Relaxed point defects in NdThAl4 (P6/mmm)

Each is one defect in a periodic cell, named by the atoms that it adds and removes. Nearby atoms may have rearranged, and its site needn't be the most stable one. Unless it was free, the lattice is the bulk crystal's, which may come from another functional.

One interstitial H atom (Al12HNd3Th3), relaxed in r2SCAN with the lattice free:
19
Lattice="-6.6108 -3.8167 0 6.6108 -3.8167 0 0 0 8.4299" pbc="T T T"
Al -2.205 -6.336 2.069
Al -4.408 -5.069 2.088
Al -0.006 -5.061 2.088
Al 4.411 -5.061 2.088
Al -0.001 -2.519 2.069
Al 2.203 -6.336 2.181
Th -2.175 -3.808 4.192
Th 2.203 -3.758 4.192
Th 6.581 -3.808 4.192
Al 2.203 -6.336 6.247
Al -2.205 -6.336 6.307
Al -4.408 -5.084 6.26
Al -0.019 -5.054 6.26
Al 4.424 -5.054 6.26
Al -0.001 -2.519 6.307
H 2.203 -6.336 8.146
Nd 0.052 -7.578 8.399
Nd 2.203 -3.852 8.399
Nd -2.257 -3.761 8.399
